Relaxed surfaces of Sn13Ca3Pd4 (Pm-3n)

Miller indices refer to the conventional cell with roughly a = 9.8 Å. A slab's termination, or an adsorbate's site, needn't be the most stable one. Unless it was free, the lattice is the bulk crystal's, which may come from another functional.

A (110) slab (12 Ca, 16 Pd and 52 Sn atoms), relaxed in r2SCAN with the first 34 atoms held:
80
Lattice="9.8534 0 0 0 13.9349 0 0 0 28.9549" pbc="T T F"
Sn 4.927 8.067 11.265
Sn 0 12.835 11.265
Sn 1.494 2.156 12.321
Sn 8.36 2.156 12.321
Sn 3.433 4.811 12.321
Sn 6.421 4.811 12.321
Ca 4.927 1.742 12.736
Ca 0 5.226 12.736
Sn 1.877 8.024 13.421
Sn 7.976 8.024 13.421
Sn 4.927 10.18 13.378
Sn 0 10.722 13.378
Sn 3.049 12.879 13.421
Sn 6.804 12.879 13.421
Sn 0 0 14.477
Pd 2.463 3.484 14.477
Pd 7.39 3.484 14.477
Sn 4.927 6.967 14.477
Pd 2.463 10.451 14.477
Pd 7.39 10.451 14.477
Sn 3.049 1.056 15.534
Sn 6.804 1.056 15.534
Sn 1.877 5.911 15.534
Sn 7.976 5.911 15.534
Sn 0 3.212 15.577
Sn 4.927 3.755 15.577
Ca 0 8.709 16.219
Ca 4.927 12.193 16.219
Sn 3.433 9.124 16.634
Sn 6.421 9.124 16.634
Sn 1.494 11.779 16.634
Sn 8.36 11.779 16.634
Sn 0 1.1 17.69
Sn 4.927 5.868 17.69
Sn 0 6.618 7.195
Sn 0 9.54 8.011
Pd 2.455 10.404 8.087
Pd 7.398 10.404 8.087
Sn 3.283 7.905 8.532
Sn 6.571 7.905 8.532
Sn 1.567 12.821 8.595
Sn 8.286 12.821 8.595
Sn 4.927 10.764 8.748
Sn 1.525 5.054 9.321
Sn 8.328 5.054 9.321
Ca 0 1.812 9.366
Ca 4.927 5.169 9.43
Sn 3.303 2.341 9.779
Sn 6.551 2.341 9.779
Sn 0 7.784 10.343
Sn 4.927 12.875 10.815
Pd 2.451 0.031 10.979
Pd 7.402 0.031 10.979
Pd 2.487 6.946 11.041
Pd 7.366 6.946 11.041
Ca 2.355 10.345 10.971
Ca 7.498 10.345 10.971
Pd 2.44 13.914 17.914
Pd 7.414 13.914 17.914
Ca 2.572 3.377 17.984
Ca 7.282 3.377 17.984
Pd 2.475 6.999 17.976
Pd 7.378 6.999 17.976
Sn 0 5.908 18.14
Sn 4.927 0.817 18.612
Sn 1.624 9.309 19.176
Sn 8.229 9.309 19.176
Ca 0 12.136 19.525
Ca 4.927 8.779 19.589
Sn 3.402 12.022 19.634
Sn 6.452 12.022 19.634
Sn 0 3.796 20.207
Sn 1.644 0.937 20.423
Sn 8.209 0.937 20.423
Sn 3.36 5.854 20.359
Sn 6.494 5.854 20.359
Sn 4.927 2.573 20.944
Pd 2.471 3.437 20.868
Pd 7.382 3.437 20.868
Sn 4.927 13.585 21.76

A (110) slab (12 Ca, 16 Pd and 52 Sn atoms), relaxed in r2SCAN with the first 43 atoms held:
80
Lattice="9.8534 0 0 0 13.9349 0 0 0 28.9549" pbc="T T F"
Sn 0 6.618 5.945
Sn 0 9.54 6.761
Pd 2.455 10.404 6.837
Pd 7.398 10.404 6.837
Sn 3.283 7.905 7.282
Sn 6.571 7.905 7.282
Sn 1.567 12.821 7.345
Sn 8.286 12.821 7.345
Sn 4.927 10.764 7.498
Ca 0 1.812 8.116
Sn 1.525 5.054 8.071
Sn 8.328 5.054 8.071
Ca 4.927 5.169 8.18
Sn 3.303 2.341 8.529
Sn 6.551 2.341 8.529
Sn 0 7.784 9.093
Sn 4.927 12.875 9.565
Pd 2.451 0.031 9.729
Pd 7.402 0.031 9.729
Ca 2.355 10.345 9.721
Ca 7.498 10.345 9.721
Pd 2.487 6.946 9.791
Pd 7.366 6.946 9.791
Sn 4.927 8.067 10.015
Sn 0 12.835 10.015
Sn 1.494 2.156 11.071
Sn 8.36 2.156 11.071
Sn 3.433 4.811 11.071
Sn 6.421 4.811 11.071
Ca 4.927 1.742 11.486
Ca 0 5.226 11.486
Sn 4.927 10.18 12.128
Sn 0 10.722 12.128
Sn 1.877 8.024 12.171
Sn 7.976 8.024 12.171
Sn 3.049 12.879 12.171
Sn 6.804 12.879 12.171
Sn 0 0 13.227
Pd 2.463 3.484 13.227
Pd 7.39 3.484 13.227
Sn 4.927 6.967 13.227
Pd 2.463 10.451 13.227
Pd 7.39 10.451 13.227
Sn 0 2.961 14.238
Sn 4.927 4.059 14.211
Sn 3.299 1.099 14.319
Sn 6.554 1.099 14.319
Sn 1.656 5.832 14.38
Sn 8.198 5.832 14.38
Ca 0 8.739 14.927
Ca 4.927 12.197 15.09
Sn 3.444 8.989 15.223
Sn 6.409 8.989 15.223
Sn 1.55 11.668 15.455
Sn 8.304 11.668 15.455
Sn 0 1.231 16.635
Sn 4.927 5.82 16.58
Pd 2.435 13.925 16.639
Pd 7.418 13.925 16.639
Ca 2.598 3.374 16.73
Ca 7.255 3.374 16.73
Pd 2.485 7.009 16.757
Pd 7.368 7.009 16.757
Sn 0 6.022 17.072
Sn 4.927 0.826 17.406
Sn 1.621 9.35 17.866
Sn 8.233 9.35 17.866
Ca 4.927 8.777 18.243
Ca 0 12.168 18.242
Sn 3.398 12.031 18.377
Sn 6.455 12.031 18.377
Sn 0 3.679 18.862
Sn 1.708 0.87 19.238
Sn 8.145 0.87 19.238
Sn 3.35 5.836 19.169
Sn 6.503 5.836 19.169
Pd 2.454 3.407 19.649
Pd 7.399 3.407 19.649
Sn 4.927 2.623 19.701
Sn 4.927 13.602 20.512

A (110) slab with H added as an adsorbate (12 Ca, 1 H, 16 Pd and 52 Sn atoms), relaxed in r2SCAN with the first 43 atoms held:
81
Lattice="9.8534 0 0 0 13.9349 0 0 0 28.9549" pbc="T T F"
Sn 0 6.618 5.945
Sn 0 9.54 6.761
Pd 2.455 10.404 6.837
Pd 7.398 10.404 6.837
Sn 3.283 7.905 7.282
Sn 6.571 7.905 7.282
Sn 1.567 12.821 7.345
Sn 8.286 12.821 7.345
Sn 4.927 10.764 7.498
Ca 0 1.812 8.116
Sn 1.525 5.054 8.071
Sn 8.328 5.054 8.071
Ca 4.927 5.169 8.18
Sn 3.303 2.341 8.529
Sn 6.551 2.341 8.529
Sn 0 7.784 9.093
Sn 4.927 12.875 9.565
Pd 2.451 0.031 9.729
Pd 7.402 0.031 9.729
Ca 2.355 10.345 9.721
Ca 7.498 10.345 9.721
Pd 2.487 6.946 9.791
Pd 7.366 6.946 9.791
Sn 4.927 8.067 10.015
Sn 0 12.835 10.015
Sn 1.494 2.156 11.071
Sn 8.36 2.156 11.071
Sn 3.433 4.811 11.071
Sn 6.421 4.811 11.071
Ca 4.927 1.742 11.486
Ca 0 5.226 11.486
Sn 4.927 10.18 12.128
Sn 0 10.722 12.128
Sn 1.877 8.024 12.171
Sn 7.976 8.024 12.171
Sn 3.049 12.879 12.171
Sn 6.804 12.879 12.171
Sn 0 0 13.227
Pd 2.463 3.484 13.227
Pd 7.39 3.484 13.227
Sn 4.927 6.967 13.227
Pd 2.463 10.451 13.227
Pd 7.39 10.451 13.227
Sn 4.945 4.156 14.202
Sn 6.644 1.086 14.348
Sn 0.01 3.006 14.272
Sn 8.24 5.833 14.331
Sn 1.748 5.867 14.322
Sn 3.425 1.17 14.421
Ca 0.061 8.711 14.955
Sn 6.319 8.811 15.085
Ca 4.965 12.167 15.055
Sn 1.361 12.068 15.151
Sn 3.355 9.199 15.424
Sn 8.281 11.522 15.596
Sn 9.847 1.107 16.525
Ca 2.442 3.517 16.726
Ca 7.39 3.52 16.716
Pd 7.374 6.94 16.69
Pd 2.474 7.017 16.678
Pd 7.411 13.841 16.733
Pd 2.497 0.022 16.775
Sn 4.901 5.726 16.786
Sn 0.014 5.958 17.038
Sn 4.995 1.019 17.244
Sn 2.947 11.265 17.672
Sn 8.305 9.214 17.821
Ca 5.028 8.759 18.24
Sn 6.586 11.758 18.394
Sn 1.405 8.808 18.474
Ca 0.018 12.278 18.466
Sn 4.88 3.376 19.035
Sn 8.209 1.15 19.155
Sn 1.448 1.266 19.25
Sn 9.794 4.149 19.334
Sn 6.616 6.109 19.3
Sn 3.235 6.219 19.327
Sn 3.726 13.395 19.483
H 7.925 11.973 19.635
Pd 7.349 3.584 19.687
Pd 2.412 3.707 19.675

A (110) slab (12 Ca, 16 Pd and 52 Sn atoms), relaxed in r2SCAN with the first 43 atoms held:
80
Lattice="9.8534 0 0 0 13.9349 0 0 0 28.9549" pbc="T T F"
Sn 0 6.618 5.945
Sn 0 9.54 6.761
Pd 2.455 10.404 6.837
Pd 7.398 10.404 6.837
Sn 3.283 7.905 7.282
Sn 6.571 7.905 7.282
Sn 1.567 12.821 7.345
Sn 8.286 12.821 7.345
Sn 4.927 10.764 7.498
Ca 0 1.812 8.116
Sn 1.525 5.054 8.071
Sn 8.328 5.054 8.071
Ca 4.927 5.169 8.18
Sn 3.303 2.341 8.529
Sn 6.551 2.341 8.529
Sn 0 7.784 9.093
Sn 4.927 12.875 9.565
Pd 2.451 0.031 9.729
Pd 7.402 0.031 9.729
Ca 2.355 10.345 9.721
Ca 7.498 10.345 9.721
Pd 2.487 6.946 9.791
Pd 7.366 6.946 9.791
Sn 4.927 8.067 10.015
Sn 0 12.835 10.015
Sn 1.494 2.156 11.071
Sn 8.36 2.156 11.071
Sn 3.433 4.811 11.071
Sn 6.421 4.811 11.071
Ca 4.927 1.742 11.486
Ca 0 5.226 11.486
Sn 4.927 10.18 12.128
Sn 0 10.722 12.128
Sn 1.877 8.024 12.171
Sn 7.976 8.024 12.171
Sn 3.049 12.879 12.171
Sn 6.804 12.879 12.171
Sn 0 0 13.227
Pd 2.463 3.484 13.227
Pd 7.39 3.484 13.227
Sn 4.927 6.967 13.227
Pd 2.463 10.451 13.227
Pd 7.39 10.451 13.227
Sn 4.945 4.168 14.209
Sn 6.629 1.105 14.313
Sn 0.011 3.001 14.268
Sn 1.742 5.867 14.332
Sn 3.414 1.163 14.418
Sn 8.236 5.84 14.365
Ca 0.053 8.721 14.97
Ca 4.982 12.162 15.005
Sn 6.333 8.799 15.096
Sn 1.351 12.068 15.131
Sn 3.367 9.189 15.421
Sn 8.229 11.505 15.613
Sn 0.003 1.1 16.522
Ca 2.431 3.515 16.726
Ca 7.413 3.473 16.735
Pd 2.503 7 16.683
Pd 7.42 13.884 16.657
Sn 4.929 5.709 16.803
Pd 7.4 6.979 16.754
Pd 2.503 13.912 16.781
Sn 0.027 5.968 17.067
Sn 4.992 1.008 17.238
Sn 3.202 11.327 17.69
Sn 8.314 9.308 17.896
Ca 5.081 8.692 18.27
Sn 6.492 11.928 18.35
Ca 0.108 12.182 18.348
Sn 1.499 8.87 18.401
Sn 4.862 3.351 19.045
Sn 8.16 0.961 19.199
Sn 1.396 1.244 19.234
Sn 9.767 4.123 19.34
Sn 6.642 6.004 19.329
Sn 3.223 6.2 19.348
Sn 3.712 13.476 19.565
Pd 7.346 3.44 19.682
Pd 2.387 3.685 19.67

A (110) slab with CO added as an adsorbate (1 C, 12 Ca, 1 O, 16 Pd and 52 Sn atoms), relaxed in r2SCAN with the first 43 atoms held:
82
Lattice="9.8534 0 0 0 13.9349 0 0 0 28.9549" pbc="T T F"
Sn 0 6.618 5.945
Sn 0 9.54 6.761
Pd 2.455 10.404 6.837
Pd 7.398 10.404 6.837
Sn 3.283 7.905 7.282
Sn 6.571 7.905 7.282
Sn 1.567 12.821 7.345
Sn 8.286 12.821 7.345
Sn 4.927 10.764 7.498
Ca 0 1.812 8.116
Sn 1.525 5.054 8.071
Sn 8.328 5.054 8.071
Ca 4.927 5.169 8.18
Sn 3.303 2.341 8.529
Sn 6.551 2.341 8.529
Sn 0 7.784 9.093
Sn 4.927 12.875 9.565
Pd 2.451 0.031 9.729
Pd 7.402 0.031 9.729
Ca 2.355 10.345 9.721
Ca 7.498 10.345 9.721
Pd 2.487 6.946 9.791
Pd 7.366 6.946 9.791
Sn 4.927 8.067 10.015
Sn 0 12.835 10.015
Sn 1.494 2.156 11.071
Sn 8.36 2.156 11.071
Sn 3.433 4.811 11.071
Sn 6.421 4.811 11.071
Ca 4.927 1.742 11.486
Ca 0 5.226 11.486
Sn 4.927 10.18 12.128
Sn 0 10.722 12.128
Sn 1.877 8.024 12.171
Sn 7.976 8.024 12.171
Sn 3.049 12.879 12.171
Sn 6.804 12.879 12.171
Sn 0 0 13.227
Pd 2.463 3.484 13.227
Pd 7.39 3.484 13.227
Sn 4.927 6.967 13.227
Pd 2.463 10.451 13.227
Pd 7.39 10.451 13.227
Sn 4.906 4.165 14.21
Sn 3.232 1.112 14.312
Sn 9.844 3.048 14.282
Sn 8.122 5.863 14.332
Sn 6.432 1.164 14.415
Sn 1.624 5.842 14.356
Ca 9.805 8.72 14.961
Ca 4.873 12.159 14.995
Sn 3.525 8.787 15.092
Sn 8.5 12.066 15.132
Sn 6.495 9.191 15.431
Sn 1.636 11.5 15.62
Sn -0.001 1.086 16.468
Pd 2.436 13.891 16.65
Ca 7.41 3.51 16.718
Pd 2.449 6.963 16.749
Pd 7.363 6.99 16.687
Ca 2.445 3.487 16.765
Sn 4.921 5.718 16.796
Pd 7.345 13.923 16.772
Sn 9.836 5.924 17.047
Sn 4.852 1.025 17.239
Sn 6.648 11.339 17.694
Sn 1.545 9.306 17.881
Ca 4.77 8.69 18.273
Sn 3.364 11.909 18.326
Ca 9.751 12.189 18.345
Sn 8.359 8.89 18.369
Sn 4.947 3.397 19.028
Sn 1.681 1.015 19.158
Sn 8.453 1.237 19.204
Sn 0.133 4.046 19.311
Sn 3.187 5.998 19.334
Sn 6.63 6.201 19.351
Pd 7.468 3.685 19.626
Sn 6.126 13.498 19.563
Pd 2.532 3.432 20.07
C 2.623 3.245 22.017
O 2.686 3.127 23.15

A (100) slab (6 Ca, 8 Pd and 26 Sn atoms), relaxed in r2SCAN with the first 16 atoms held:
40
Lattice="9.8534 0 0 0 9.8534 0 0 0 23.3796" pbc="T T F"
Ca 4.927 0 9.973
Pd 2.463 2.463 9.973
Pd 7.39 2.463 9.973
Pd 2.463 7.39 9.973
Pd 7.39 7.39 9.973
Sn 1.494 0 10.559
Sn 8.36 0 10.559
Sn 1.877 4.927 10.943
Sn 7.976 4.927 10.943
Sn 3.433 1.877 12.437
Sn 6.421 1.877 12.437
Ca 0 2.463 12.437
Sn 4.927 4.927 12.437
Ca 0 7.39 12.437
Sn 3.433 7.976 12.437
Sn 6.421 7.976 12.437
Sn 0 0 7.192
Sn 2.911 1.525 7.376
Sn 6.943 1.525 7.376
Sn 2.911 8.329 7.376
Sn 6.943 8.329 7.376
Ca 2.326 4.927 7.752
Ca 7.528 4.927 7.752
Sn 0 2.697 8.645
Sn 0 7.157 8.645
Sn 4.927 3.261 9.027
Sn 4.927 6.593 9.027
Sn 1.693 4.927 14.087
Sn 8.16 4.927 14.087
Sn 1.49 0 14.385
Sn 8.364 0 14.385
Ca 4.927 0 14.84
Pd 2.406 2.459 14.779
Pd 7.447 2.459 14.779
Pd 2.406 7.395 14.779
Pd 7.447 7.395 14.779
Sn 4.927 3.425 15.162
Sn 4.927 6.428 15.162
Sn 0 3.055 15.93
Sn 0 6.799 15.93

A (100) slab (6 Ca, 8 Pd and 26 Sn atoms), relaxed in r2SCAN with the first 20 atoms held:
40
Lattice="9.8534 0 0 0 9.8534 0 0 0 23.3796" pbc="T T F"
Sn 0 0 5.942
Sn 2.911 1.525 6.126
Sn 6.943 1.525 6.126
Sn 2.911 8.329 6.126
Sn 6.943 8.329 6.126
Ca 2.326 4.927 6.502
Ca 7.528 4.927 6.502
Sn 0 2.697 7.395
Sn 0 7.157 7.395
Sn 4.927 3.261 7.777
Sn 4.927 6.593 7.777
Ca 4.927 0 8.723
Pd 2.463 2.463 8.723
Pd 7.39 2.463 8.723
Pd 2.463 7.39 8.723
Pd 7.39 7.39 8.723
Sn 1.494 0 9.309
Sn 8.36 0 9.309
Sn 1.877 4.927 9.693
Sn 7.976 4.927 9.693
Sn 4.927 4.927 10.813
Sn 3.439 1.811 11.119
Sn 6.414 1.811 11.119
Ca 0 2.407 11.091
Ca 0 7.446 11.091
Sn 3.439 8.043 11.119
Sn 6.414 8.043 11.119
Sn 1.671 4.927 12.775
Sn 8.182 4.927 12.775
Sn 1.483 0 13.097
Sn 8.37 0 13.097
Pd 2.398 2.456 13.441
Pd 7.455 2.456 13.441
Pd 2.398 7.398 13.441
Pd 7.455 7.398 13.441
Ca 4.927 0 13.557
Sn 4.927 3.432 13.636
Sn 4.927 6.421 13.636
Sn 0 3.038 14.606
Sn 0 6.815 14.606

A (100) slab (6 Ca, 8 Pd and 26 Sn atoms), relaxed in r2SCAN with the first 20 atoms held:
40
Lattice="9.8534 0 0 0 9.8534 0 0 0 23.3796" pbc="T T F"
Sn 0 3.055 6.2
Sn 0 6.799 6.2
Sn 4.927 3.425 6.967
Sn 4.927 6.428 6.967
Ca 4.927 0 7.29
Pd 2.406 2.459 7.351
Pd 7.447 2.459 7.351
Pd 2.406 7.395 7.351
Pd 7.447 7.395 7.351
Sn 1.49 0 7.745
Sn 8.364 0 7.745
Sn 1.693 4.927 8.042
Sn 8.16 4.927 8.042
Sn 3.433 1.877 9.693
Sn 6.421 1.877 9.693
Ca 0 2.463 9.693
Sn 4.927 4.927 9.693
Ca 0 7.39 9.693
Sn 3.433 7.976 9.693
Sn 6.421 7.976 9.693
Sn 2.187 4.927 10.96
Sn 7.667 4.927 10.96
Sn 1.465 0 12.066
Ca 4.927 0 12.132
Sn 8.389 0 12.066
Pd 2.439 2.504 12.082
Pd 7.414 2.504 12.082
Pd 2.439 7.349 12.082
Pd 7.414 7.349 12.082
Sn 4.927 3.208 13.128
Sn 4.927 6.645 13.128
Sn 0 2.896 13.347
Sn 0 6.958 13.347
Ca 2.382 4.927 14.279
Ca 7.471 4.927 14.279
Sn 2.841 1.524 14.708
Sn 7.013 1.524 14.708
Sn 2.841 8.33 14.708
Sn 7.013 8.33 14.708
Sn 0 0 15.026

A (100) slab with H added as an adsorbate (6 Ca, 1 H, 8 Pd and 26 Sn atoms), relaxed in r2SCAN with the first 20 atoms held:
41
Lattice="9.8534 0 0 0 9.8534 0 0 0 23.3796" pbc="T T F"
Sn 0 3.055 6.2
Sn 0 6.799 6.2
Sn 4.927 3.425 6.967
Sn 4.927 6.428 6.967
Ca 4.927 0 7.29
Pd 2.406 2.459 7.351
Pd 7.447 2.459 7.351
Pd 2.406 7.395 7.351
Pd 7.447 7.395 7.351
Sn 1.49 0 7.745
Sn 8.364 0 7.745
Sn 1.693 4.927 8.042
Sn 8.16 4.927 8.042
Sn 3.433 1.877 9.693
Sn 6.421 1.877 9.693
Ca 0 2.463 9.693
Sn 4.927 4.927 9.693
Ca 0 7.39 9.693
Sn 3.433 7.976 9.693
Sn 6.421 7.976 9.693
Sn 7.631 4.922 10.962
Sn 2.209 4.951 10.967
Sn 1.524 9.847 11.39
Sn 8.354 9.794 12.017
Pd 2.422 2.489 12.087
Pd 7.387 2.497 12.118
Pd 7.335 7.329 12.113
Pd 2.425 7.407 12.097
Ca 4.896 0.009 12.167
Sn 4.896 3.312 13.088
Sn 4.876 6.594 13.178
Sn 0.005 2.485 13.314
Sn 9.835 7.29 13.425
Ca 2.16 4.942 14.245
Ca 7.67 4.93 14.237
H 9.846 4.101 14.467
Sn 2.914 1.579 14.702
Sn 6.833 1.558 14.733
Sn 2.768 8.382 14.707
Sn 6.924 8.356 14.742
Sn 9.751 0.037 15.132

A (100) slab with H added as an adsorbate (6 Ca, 1 H, 8 Pd and 26 Sn atoms), relaxed in r2SCAN with the first 20 atoms held:
41
Lattice="9.8534 0 0 0 9.8534 0 0 0 23.3796" pbc="T T F"
Sn 0 3.055 6.2
Sn 0 6.799 6.2
Sn 4.927 3.425 6.967
Sn 4.927 6.428 6.967
Ca 4.927 0 7.29
Pd 2.406 2.459 7.351
Pd 7.447 2.459 7.351
Pd 2.406 7.395 7.351
Pd 7.447 7.395 7.351
Sn 1.49 0 7.745
Sn 8.364 0 7.745
Sn 1.693 4.927 8.042
Sn 8.16 4.927 8.042
Sn 3.433 1.877 9.693
Sn 6.421 1.877 9.693
Ca 0 2.463 9.693
Sn 4.927 4.927 9.693
Ca 0 7.39 9.693
Sn 3.433 7.976 9.693
Sn 6.421 7.976 9.693
Sn 2.2 4.927 10.964
Sn 7.637 4.927 10.962
Sn 1.515 0 11.449
Pd 2.427 2.477 12.091
Pd 7.377 2.512 12.11
Pd 7.377 7.342 12.11
Pd 2.427 7.376 12.091
Ca 4.908 0 12.159
Sn 8.383 0 12.151
Sn 4.895 3.257 13.148
Sn 4.895 6.597 13.148
Sn 9.849 2.628 13.348
Sn 9.849 7.225 13.348
H 9.852 4.927 14.125
Ca 2.269 4.927 14.253
Ca 7.58 4.927 14.251
Sn 2.798 1.529 14.705
Sn 2.798 8.325 14.705
Sn 6.878 1.534 14.75
Sn 6.878 8.32 14.75
Sn 9.731 0 15.12

A (100) slab with H added as an adsorbate (6 Ca, 1 H, 8 Pd and 26 Sn atoms), relaxed in r2SCAN with the first 20 atoms held:
41
Lattice="9.8534 0 0 0 9.8534 0 0 0 23.3796" pbc="T T F"
Sn 0 3.055 6.2
Sn 0 6.799 6.2
Sn 4.927 3.425 6.967
Sn 4.927 6.428 6.967
Ca 4.927 0 7.29
Pd 2.406 2.459 7.351
Pd 7.447 2.459 7.351
Pd 2.406 7.395 7.351
Pd 7.447 7.395 7.351
Sn 1.49 0 7.745
Sn 8.364 0 7.745
Sn 1.693 4.927 8.042
Sn 8.16 4.927 8.042
Sn 3.433 1.877 9.693
Sn 6.421 1.877 9.693
Ca 0 2.463 9.693
Sn 4.927 4.927 9.693
Ca 0 7.39 9.693
Sn 3.433 7.976 9.693
Sn 6.421 7.976 9.693
Sn 2.165 4.975 10.997
Sn 7.682 4.956 10.971
Sn 1.502 9.848 11.367
Sn 8.398 0.025 12.04
Pd 2.386 2.468 12.093
Pd 7.346 2.516 12.106
Pd 2.469 7.431 12.15
Pd 7.408 7.375 12.129
Ca 4.948 9.811 12.057
Sn 4.884 3.468 12.777
Sn 4.904 6.652 13.219
Sn 0.013 6.936 13.349
Sn 9.808 2.494 13.412
Ca 2.296 4.744 14.305
Ca 7.508 4.857 14.263
Sn 3.299 1.375 14.432
Sn 6.487 1.667 14.691
Sn 6.959 8.476 14.741
Sn 2.473 8.246 14.844
Sn 9.679 9.743 14.951
H 2.718 2.575 15.645

A (100) slab (6 Ca, 8 Pd and 26 Sn atoms), relaxed in r2SCAN with the first 20 atoms held:
40
Lattice="9.8534 0 0 0 9.8534 0 0 0 23.3796" pbc="T T F"
Sn 0 3.055 6.2
Sn 0 6.799 6.2
Sn 4.927 3.425 6.967
Sn 4.927 6.428 6.967
Ca 4.927 0 7.29
Pd 2.406 2.459 7.351
Pd 7.447 2.459 7.351
Pd 2.406 7.395 7.351
Pd 7.447 7.395 7.351
Sn 1.49 0 7.745
Sn 8.364 0 7.745
Sn 1.693 4.927 8.042
Sn 8.16 4.927 8.042
Sn 3.433 1.877 9.693
Sn 6.421 1.877 9.693
Ca 0 2.463 9.693
Sn 4.927 4.927 9.693
Ca 0 7.39 9.693
Sn 3.433 7.976 9.693
Sn 6.421 7.976 9.693
Sn 2.185 4.926 10.969
Sn 7.646 4.927 10.969
Sn 1.516 0.001 11.439
Sn 8.398 0 12.096
Pd 2.418 2.463 12.089
Pd 7.368 2.496 12.107
Pd 2.417 7.39 12.085
Pd 7.369 7.358 12.108
Ca 4.91 9.849 12.153
Sn 4.889 3.247 13.118
Sn 4.888 6.611 13.133
Sn 9.844 2.632 13.435
Sn 9.845 7.153 13.427
Ca 2.286 4.911 14.238
Ca 7.534 4.912 14.236
Sn 2.815 1.518 14.705
Sn 6.871 1.523 14.748
Sn 2.764 8.319 14.706
Sn 6.915 8.323 14.751
Sn 9.754 9.828 15.077

A (100) slab with CO added as an adsorbate (1 C, 6 Ca, 1 O, 8 Pd and 26 Sn atoms), relaxed in r2SCAN with the first 20 atoms held:
42
Lattice="9.8534 0 0 0 9.8534 0 0 0 23.3796" pbc="T T F"
Sn 0 3.055 6.2
Sn 0 6.799 6.2
Sn 4.927 3.425 6.967
Sn 4.927 6.428 6.967
Ca 4.927 0 7.29
Pd 2.406 2.459 7.351
Pd 7.447 2.459 7.351
Pd 2.406 7.395 7.351
Pd 7.447 7.395 7.351
Sn 1.49 0 7.745
Sn 8.364 0 7.745
Sn 1.693 4.927 8.042
Sn 8.16 4.927 8.042
Sn 3.433 1.877 9.693
Sn 6.421 1.877 9.693
Ca 0 2.463 9.693
Sn 4.927 4.927 9.693
Ca 0 7.39 9.693
Sn 3.433 7.976 9.693
Sn 6.421 7.976 9.693
Sn 2.143 4.923 10.979
Sn 7.722 4.922 10.984
Sn 1.475 -0.001 12.059
Sn 8.395 0 12.054
Pd 2.44 2.506 12.089
Pd 7.412 2.501 12.085
Pd 2.448 7.333 12.092
Pd 7.412 7.339 12.087
Ca 4.927 9.816 12.109
Sn 4.934 3.356 12.89
Sn 4.943 6.562 13.086
Sn 9.847 2.798 13.342
Sn 9.848 6.834 13.255
Ca 2.342 4.874 14.362
Ca 7.572 4.859 14.384
Sn 3.17 1.554 14.666
Sn 6.657 1.562 14.668
Sn 2.645 8.401 14.703
Sn 7.206 8.401 14.704
Sn 0.002 0.121 14.977
C 9.683 4.849 15.586
O 0.838 4.861 16.205
